Relaxed structures: P63/mmc Mg(0001) on Pnnm Ti2Se(010)

19 cells of Mg(0001) on 4 of Ti2Se(010), with [17-80] along [102]; the film is strained by +0.2% and −1.3% in the plane and +0.4% along its normal. The learned potential PET-MAD placed the film on the substrate, for up to three pairs of terminations. DFT then relaxed up to 6 Å on each side of the interface, with the rest of the substrate held and the rest of the film rigid, and the same atoms of each slab alone.

The interface (Mg95Se48Ti96), relaxed in r2SCAN+rVV10:
239
Lattice="6.8621 11.706 0 -6.8621 11.706 0 0 0 40.32" pbc="T T F"
Se -3.433 9.589 7.13
Se -0.002 9.589 7.13
Se 3.429 9.589 7.13
Se -0.002 21.295 7.13
Ti -0.002 0.247 8.044
Se 0.001 2.915 8.005
Ti -3.433 11.953 8.044
Ti -0.002 11.953 8.044
Ti 3.429 11.953 8.044
Se -3.43 14.621 8.005
Se 0.001 14.621 8.005
Se 3.432 14.621 8.005
Ti -1.718 4.913 8.204
Ti 1.714 4.913 8.204
Ti -3.433 7.254 8.249
Ti -0.002 7.254 8.249
Ti 3.43 7.254 8.249
Ti -1.718 16.619 8.204
Ti 1.713 16.619 8.204
Ti -0.002 18.96 8.249
Ti -5.146 9.982 9.04
Ti -1.715 9.982 9.04
Ti 1.716 9.982 9.04
Ti 5.147 9.982 9.04
Ti -5.145 13.418 9.613
Ti -1.714 13.418 9.613
Ti 1.717 13.418 9.613
Ti 5.148 13.418 9.613
Ti 0.001 4.497 10.336
Ti -1.714 6.836 10.341
Ti 1.717 6.836 10.341
Ti -3.431 16.203 10.336
Ti 0 16.203 10.336
Ti 3.432 16.203 10.336
Ti -1.715 18.542 10.341
Ti 1.717 18.542 10.341
Se -3.43 8.696 10.556
Se 0.001 8.696 10.556
Se 3.432 8.696 10.556
Se 0.001 20.402 10.556
Ti -3.433 11.366 10.869
Ti -0.002 11.366 10.869
Ti 3.429 11.366 10.869
Ti -0.002 23.072 10.869
Se 0.001 2.196 11.481
Se -3.43 13.902 11.481
Se 0.001 13.902 11.481
Se 3.432 13.902 11.481
Se -1.717 5.067 12.251
Se 1.714 5.067 12.251
Ti -5.147 9.481 12.254
Ti -1.716 9.481 12.254
Ti 1.715 9.481 12.254
Ti 5.146 9.481 12.254
Se -1.717 16.773 12.251
Se 1.714 16.773 12.251
Ti -3.431 6.928 12.716
Ti 0 6.928 12.716
Ti 3.431 6.928 12.716
Ti 0 18.634 12.716
Ti -5.147 12.781 13.055
Ti -1.715 12.781 13.055
Ti 1.715 12.781 13.055
Ti 5.147 12.781 13.055
Ti 0 3.646 13.532
Se -3.431 10.912 13.524
Se 0 10.912 13.524
Se 3.431 10.912 13.524
Ti -3.431 15.352 13.532
Ti 0 15.352 13.532
Ti 3.431 15.352 13.532
Se 0 22.618 13.524
Se -1.716 8.041 14.334
Se 1.716 8.041 14.334
Se -1.716 19.747 14.334
Se 1.716 19.747 14.334
Ti -1.716 5.505 14.931
Ti 1.716 5.505 14.931
Ti -1.716 17.211 14.931
Ti 1.716 17.211 14.931
Se -5.147 14.574 15.263
Se -1.715 14.574 15.263
Se 1.716 14.574 15.263
Se 5.147 14.574 15.263
Ti 0 1.004 15.4
Ti -5.147 10.363 15.431
Ti -1.716 10.363 15.431
Ti 1.716 10.363 15.431
Ti 5.147 10.363 15.431
Ti -3.431 12.71 15.4
Ti 0 12.71 15.4
Ti 3.431 12.71 15.4
Ti -3.427 7.576 16.236
Ti -0.011 7.576 16.22
Ti 3.422 7.553 16.209
Ti 0.007 19.27 16.213
Ti 0.006 4.163 16.769
Ti -3.435 15.851 16.786
Ti -0.001 15.861 16.787
Ti 3.42 15.877 16.765
Ti 5.139 13.009 17.538
Ti -3.445 10.691 17.642
Ti 0.009 10.728 17.639
Ti 3.432 10.695 17.607
Ti -5.156 12.977 17.57
Ti -1.727 12.985 17.595
Ti 1.721 13.021 17.567
Ti -0.016 22.37 17.604
Se 1.701 8.834 17.737
Se 5.144 8.81 17.732
Se -5.157 8.823 17.78
Se -1.706 8.857 17.796
Ti -1.718 17.869 18.029
Ti 1.708 17.906 18.049
Ti -1.711 6.224 18.056
Ti 1.7 6.192 18.061
Se 1.723 3.61 18.631
Se -1.746 3.651 18.58
Se -1.724 15.31 18.632
Se 1.727 15.357 18.633
Ti 3.416 8.077 19.445
Se -0.063 0.656 19.494
Se 3.459 12.467 19.512
Ti -3.442 8.188 19.576
Ti 0.038 8.24 19.621
Se -3.504 12.374 19.582
Se 0.057 12.444 19.596
Ti -0.034 19.844 19.574
Ti 1.835 10.505 19.882
Ti 5.044 10.47 19.883
Ti -0.03 4.824 20.008
Ti -5.252 10.464 19.968
Ti -1.682 10.584 19.954
Ti -0.022 16.447 20.167
Ti 3.46 16.424 20.244
Ti -3.435 16.303 20.291
Ti 5.23 13.975 20.626
Se -1.793 18.24 20.641
Se 1.75 6.545 20.724
Se -1.706 6.638 20.683
Ti -5.327 13.853 20.662
Ti -1.781 13.872 20.658
Ti 1.826 14 20.705
Se 1.718 18.248 20.666
Mg 3.269 8.922 22.406
Mg -2.194 9.211 22.535
Mg 0.557 10.451 22.523
Mg 3.541 11.877 22.458
Mg -0.599 21.623 22.509
Mg 1.883 20.068 22.584
Mg -4.531 11.41 22.721
Mg 0.084 3.977 22.791
Mg 1.524 16.492 22.816
Mg -0.305 1.12 22.927
Mg 0.319 7.364 22.89
Mg -1.272 15.59 22.857
Mg -3.926 14.456 22.973
Mg 3.848 14.785 22.951
Mg -0.851 18.617 23.01
Mg 2.975 5.726 23.054
Mg -2.553 6.033 23.061
Mg -1.755 12.258 23.073
Mg 0.92 13.447 23.267
Mg 2.45 10.373 25.239
Mg -3.263 7.885 25.345
Mg -0.431 9.102 25.343
Mg -1.855 20.216 25.328
Mg 1.029 21.471 25.311
Mg -0.696 5.973 25.434
Mg 2.145 7.333 25.413
Mg 5.358 11.527 25.389
Mg -5.398 12.849 25.441
Mg 0.8 18.352 25.429
Mg -1.119 2.906 25.474
Mg 1.818 4.19 25.485
Mg -2.963 10.915 25.462
Mg 2.88 13.385 25.54
Mg -2.449 14.033 25.527
Mg 3.229 16.455 25.54
Mg -2.129 17.118 25.492
Mg -0.052 12.097 25.612
Mg 0.373 15.281 25.566
Mg -0.35 1.284 28.043
Mg 0.011 4.364 28.043
Mg 2.9 5.596 28.043
Mg -2.517 6.213 28.043
Mg 0.372 7.445 28.043
Mg 3.261 8.677 28.043
Mg -2.156 9.293 28.043
Mg 0.733 10.525 28.043
Mg -4.684 11.141 28.043
Mg 3.622 11.758 28.043
Mg -1.795 12.374 28.043
Mg 1.094 13.606 28.043
Mg -4.323 14.222 28.043
Mg 3.984 14.838 28.043
Mg -1.434 15.454 28.043
Mg 1.455 16.686 28.043
Mg -1.073 18.535 28.043
Mg 1.817 19.767 28.043
Mg -0.712 21.615 28.043
Mg -1.083 2.932 30.646
Mg 1.806 4.164 30.646
Mg -0.722 6.013 30.646
Mg 2.167 7.245 30.646
Mg -3.25 7.861 30.646
Mg -0.361 9.093 30.646
Mg 2.529 10.325 30.646
Mg -2.889 10.941 30.646
Mg 5.418 11.557 30.646
Mg 0 12.174 30.646
Mg -5.417 12.79 30.646
Mg 2.89 13.406 30.646
Mg -2.528 14.022 30.646
Mg 0.362 15.254 30.646
Mg 3.251 16.486 30.646
Mg -2.167 17.102 30.646
Mg 0.723 18.335 30.646
Mg -1.805 20.183 30.646
Mg 1.084 21.415 30.646
Mg -0.348 1.284 33.27
Mg 0.013 4.365 33.27
Mg 2.902 5.597 33.27
Mg -2.515 6.213 33.27
Mg 0.374 7.445 33.27
Mg 3.264 8.677 33.27
Mg -2.154 9.293 33.27
Mg 0.736 10.526 33.27
Mg -4.682 11.142 33.27
Mg 3.625 11.758 33.27
Mg -1.793 12.374 33.27
Mg 1.097 13.606 33.27
Mg -4.321 14.222 33.27
Mg 3.986 14.838 33.27
Mg -1.431 15.455 33.27
Mg 1.458 16.687 33.27
Mg -1.07 18.535 33.27
Mg 1.819 19.767 33.27
Mg -0.709 21.616 33.27

The strained slab of P63/mmc Mg(0001) alone (Mg95), relaxed in r2SCAN+rVV10:
95
Lattice="6.8621 11.706 0 -6.8621 11.706 0 0 0 24" pbc="T T F"
Mg -0.393 1.287 6.779
Mg -0.029 4.368 6.776
Mg 2.86 5.6 6.781
Mg -2.558 6.218 6.775
Mg 0.331 7.448 6.786
Mg 3.22 8.679 6.779
Mg -2.197 9.298 6.779
Mg 0.694 10.529 6.776
Mg -4.725 11.147 6.777
Mg 3.582 11.761 6.779
Mg -1.836 12.376 6.776
Mg 1.055 13.61 6.775
Mg -4.363 14.225 6.777
Mg 3.943 14.845 6.777
Mg -1.472 15.459 6.777
Mg 1.414 16.691 6.778
Mg -1.114 18.539 6.774
Mg 1.776 19.772 6.778
Mg -0.753 21.617 6.778
Mg -1.134 2.943 9.402
Mg 1.757 4.174 9.402
Mg -0.773 6.025 9.399
Mg 2.117 7.255 9.405
Mg -3.3 7.873 9.402
Mg -0.409 9.104 9.402
Mg 2.48 10.335 9.402
Mg -2.939 10.953 9.402
Mg 5.369 11.567 9.403
Mg -0.048 12.184 9.4
Mg -5.467 12.802 9.402
Mg 2.839 13.416 9.401
Mg -2.576 14.033 9.401
Mg 0.312 15.264 9.402
Mg 3.2 16.498 9.401
Mg -2.217 17.113 9.401
Mg 0.673 18.345 9.402
Mg -1.854 20.193 9.401
Mg 1.035 21.426 9.402
Mg -0.388 1.288 11.999
Mg -0.026 4.369 11.999
Mg 2.863 5.601 11.999
Mg -2.555 6.217 11.999
Mg 0.335 7.449 11.999
Mg 3.224 8.682 11.999
Mg -2.193 9.298 11.999
Mg 0.696 10.53 11.999
Mg -4.721 11.146 11.999
Mg 3.585 11.762 11.999
Mg -1.832 12.378 11.999
Mg 1.057 13.611 11.999
Mg -4.36 14.227 11.999
Mg 3.947 14.843 11.999
Mg -1.471 15.459 11.999
Mg 1.418 16.691 11.999
Mg -1.11 18.54 11.999
Mg 1.779 19.772 11.999
Mg -0.749 21.62 11.999
Mg -1.12 2.937 14.602
Mg 1.769 4.169 14.602
Mg -0.759 6.017 14.602
Mg 2.13 7.25 14.602
Mg -3.287 7.866 14.602
Mg -0.398 9.098 14.602
Mg 2.491 10.33 14.602
Mg -2.926 10.946 14.602
Mg 5.381 11.562 14.602
Mg -0.037 12.178 14.602
Mg -5.454 12.794 14.602
Mg 2.853 13.411 14.602
Mg -2.565 14.027 14.602
Mg 0.325 15.259 14.602
Mg 3.214 16.491 14.602
Mg -2.204 17.107 14.602
Mg 0.686 18.34 14.602
Mg -1.842 20.188 14.602
Mg 1.047 21.42 14.602
Mg -0.385 1.289 17.226
Mg -0.024 4.37 17.226
Mg 2.865 5.602 17.226
Mg -2.552 6.218 17.226
Mg 0.337 7.45 17.226
Mg 3.227 8.682 17.226
Mg -2.191 9.298 17.226
Mg 0.698 10.531 17.226
Mg -4.719 11.147 17.226
Mg 3.588 11.763 17.226
Mg -1.83 12.379 17.226
Mg 1.06 13.611 17.226
Mg -4.358 14.227 17.226
Mg 3.949 14.843 17.226
Mg -1.469 15.459 17.226
Mg 1.421 16.692 17.226
Mg -1.107 18.54 17.226
Mg 1.782 19.772 17.226
Mg -0.746 21.62 17.226

The interface (Mg95Se48Ti96), relaxed in r2SCAN+rVV10:
239
Lattice="6.8621 11.706 0 -6.8621 11.706 0 0 0 40.32" pbc="T T F"
Se -1.716 5.044 7.228
Se 1.715 5.044 7.228
Se -1.716 16.75 7.228
Se 1.715 16.75 7.228
Ti -5.151 9.221 7.375
Ti -1.72 9.221 7.375
Ti 1.711 9.221 7.375
Ti 5.142 9.221 7.375
Ti -3.43 6.844 7.959
Ti 0.001 6.844 7.959
Ti 3.432 6.844 7.959
Ti 0.001 18.55 7.959
Se -3.433 11.002 8.292
Se -0.002 11.002 8.292
Se 3.429 11.002 8.292
Ti -5.147 12.989 8.273
Ti -1.715 12.989 8.273
Ti 1.716 12.989 8.273
Ti 5.147 12.989 8.273
Se -0.002 22.708 8.292
Ti -0.001 3.64 8.572
Ti -3.432 15.346 8.572
Ti -0.001 15.346 8.572
Ti 3.43 15.346 8.572
Se -1.714 8.017 9.445
Se 1.717 8.017 9.445
Se -1.714 19.723 9.445
Se 1.717 19.723 9.445
Ti -1.715 5.486 9.941
Ti 1.716 5.486 9.941
Ti -1.715 17.192 9.941
Ti 1.716 17.192 9.941
Se -5.146 14.582 10.321
Se -1.715 14.582 10.321
Se 1.716 14.582 10.321
Se 5.147 14.582 10.321
Ti 0 0.989 10.385
Ti -5.146 10.375 10.38
Ti -1.715 10.375 10.38
Ti 1.716 10.375 10.38
Ti 5.147 10.375 10.38
Ti -3.431 12.695 10.385
Ti 0 12.695 10.385
Ti 3.431 12.695 10.385
Ti -3.43 7.522 11.275
Ti 0.001 7.522 11.275
Ti 3.432 7.522 11.275
Ti 0.001 19.228 11.275
Ti -0.002 4.165 11.813
Ti -3.433 15.871 11.813
Ti -0.001 15.871 11.813
Ti 3.43 15.871 11.813
Ti -3.431 10.702 12.611
Ti 0 10.702 12.611
Ti 3.431 10.702 12.611
Ti -5.147 13.049 12.579
Ti -1.716 13.049 12.579
Ti 1.716 13.049 12.579
Ti 5.147 13.049 12.579
Ti 0 22.408 12.611
Se -5.147 8.838 12.748
Se -1.716 8.838 12.748
Se 1.716 8.838 12.748
Se 5.147 8.838 12.748
Ti -1.716 6.201 13.079
Ti 1.716 6.201 13.079
Ti -1.716 17.907 13.079
Ti 1.715 17.907 13.079
Se -1.716 3.665 13.677
Se 1.716 3.665 13.677
Se -1.715 15.371 13.677
Se 1.715 15.371 13.677
Se 0 0.794 14.487
Ti -3.431 8.06 14.479
Ti 0 8.06 14.479
Ti 3.431 8.06 14.479
Se -3.431 12.5 14.487
Se 0 12.5 14.487
Se 3.431 12.5 14.487
Ti 0 19.766 14.479
Ti -5.147 10.631 14.956
Ti -1.715 10.631 14.956
Ti 1.716 10.631 14.956
Ti 5.147 10.631 14.956
Ti 0 4.778 15.295
Ti -3.431 16.484 15.295
Ti 0 16.484 15.295
Ti 3.431 16.484 15.295
Se -1.718 6.642 15.777
Se 1.719 6.642 15.779
Ti -5.144 13.913 15.755
Ti -1.713 13.912 15.755
Ti 1.708 13.91 15.751
Ti 5.149 13.915 15.751
Se -1.717 18.351 15.785
Se 1.714 18.355 15.774
Se -3.433 9.495 16.536
Se 0.004 9.498 16.544
Se 3.43 9.497 16.565
Se -0.003 21.206 16.558
Ti 0.015 0.336 17.138
Ti -0.017 12.047 17.141
Ti 3.422 12.049 17.141
Ti -3.423 12.052 17.139
Se 3.425 14.736 17.444
Se -3.426 14.761 17.449
Se 0 3.033 17.459
Se -0.004 14.741 17.46
Ti -1.718 4.897 17.701
Ti 1.715 4.905 17.712
Ti -3.439 7.177 17.726
Ti 0 7.176 17.703
Ti 3.43 7.185 17.743
Ti -1.709 16.611 17.713
Ti 1.704 16.595 17.678
Ti 0 18.905 17.726
Ti -5.119 9.941 18.395
Ti -1.732 9.961 18.374
Ti 1.708 10.016 18.394
Ti 5.138 10.031 18.404
Ti 1.703 13.432 18.947
Ti 5.139 13.413 18.922
Ti -5.119 13.461 18.936
Ti -1.724 13.496 18.967
Ti -3.396 16.301 19.841
Ti 3.341 16.279 19.762
Ti -0.017 4.461 19.856
Se -0.009 8.787 19.927
Ti 0.057 16.261 19.855
Ti -1.657 6.723 20.034
Ti 1.662 6.783 19.995
Se -3.373 8.757 20.003
Se 3.412 8.85 20.034
Ti -1.738 18.532 20.021
Ti 1.706 18.568 19.954
Se -0.038 20.516 20.003
Ti -6.684 11.404 20.063
Ti -3.366 11.426 20.121
Ti -0.19 11.386 20.117
Ti 3.358 11.472 20.136
Se 0.008 2.081 20.755
Se -3.453 13.937 20.843
Se 0.009 13.855 20.838
Se 3.432 13.958 20.779
Mg -4.972 9.495 22.266
Mg -1.339 16.807 22.528
Mg -2.61 4.644 22.604
Mg 0.122 5.84 22.554
Mg 3.126 6.875 22.59
Mg 0.501 8.781 22.577
Mg -2 10.595 22.746
Mg -0.869 19.836 22.714
Mg -2.566 7.608 22.797
Mg 3.435 9.915 22.776
Mg 1.014 11.769 22.833
Mg -4.694 12.396 22.762
Mg -1.694 13.549 22.843
Mg 1.362 15.024 22.787
Mg -4.348 15.648 22.75
Mg 1.549 17.928 22.752
Mg 6.197 11.178 22.959
Mg 3.815 12.905 23.083
Mg -0.284 2.718 23.171
Mg 1.899 5.528 25.324
Mg -0.645 7.383 25.291
Mg 2.252 8.557 25.271
Mg -3.18 9.229 25.31
Mg 0.164 13.498 25.332
Mg 3.05 14.775 25.331
Mg -2.396 15.376 25.256
Mg 0.443 16.604 25.318
Mg -2.056 18.429 25.292
Mg 0.85 19.699 25.265
Mg -0.977 4.377 25.404
Mg -3.52 6.12 25.356
Mg 5.151 9.763 25.4
Mg -0.254 10.418 25.352
Mg -5.665 11.022 25.39
Mg -2.771 12.26 25.366
Mg -5.233 14.116 25.369
Mg 2.638 11.606 25.469
Mg 5.56 12.858 25.482
Mg -0.227 2.618 27.938
Mg 0.135 5.699 27.938
Mg 3.024 6.931 27.938
Mg -2.394 7.547 27.938
Mg 0.496 8.779 27.938
Mg -4.922 9.395 27.938
Mg 3.385 10.011 27.938
Mg -2.033 10.628 27.938
Mg 6.274 11.244 27.938
Mg 0.857 11.86 27.938
Mg -4.561 12.476 27.938
Mg 3.746 13.092 27.938
Mg -1.671 13.708 27.938
Mg 1.218 14.94 27.938
Mg -4.199 15.556 27.938
Mg 4.107 16.172 27.938
Mg -1.31 16.788 27.938
Mg 1.579 18.021 27.938
Mg -0.949 19.869 27.938
Mg -0.959 4.266 30.541
Mg 1.93 5.499 30.541
Mg -3.487 6.115 30.541
Mg -0.598 7.347 30.541
Mg 2.291 8.579 30.541
Mg -3.126 9.195 30.541
Mg 5.181 9.811 30.541
Mg -0.237 10.428 30.541
Mg -5.654 11.044 30.541
Mg 2.652 11.66 30.541
Mg -2.765 12.276 30.541
Mg 5.542 12.892 30.541
Mg 0.124 13.508 30.541
Mg -5.293 14.124 30.541
Mg 3.014 14.74 30.541
Mg -2.404 15.356 30.541
Mg 0.485 16.588 30.541
Mg -2.043 18.437 30.541
Mg 0.847 19.669 30.541
Mg -0.224 2.619 33.164
Mg 0.137 5.699 33.164
Mg 3.026 6.931 33.164
Mg -2.391 7.547 33.164
Mg 0.498 8.78 33.164
Mg -4.919 9.396 33.164
Mg 3.387 10.012 33.164
Mg -2.03 10.628 33.164
Mg 6.277 11.244 33.164
Mg 0.859 11.86 33.164
Mg -4.558 12.476 33.164
Mg 3.749 13.092 33.164
Mg -1.669 13.709 33.164
Mg 1.22 14.941 33.164
Mg -4.197 15.557 33.164
Mg 4.11 16.173 33.164
Mg -1.308 16.789 33.164
Mg 1.582 18.021 33.164
Mg -0.947 19.869 33.164
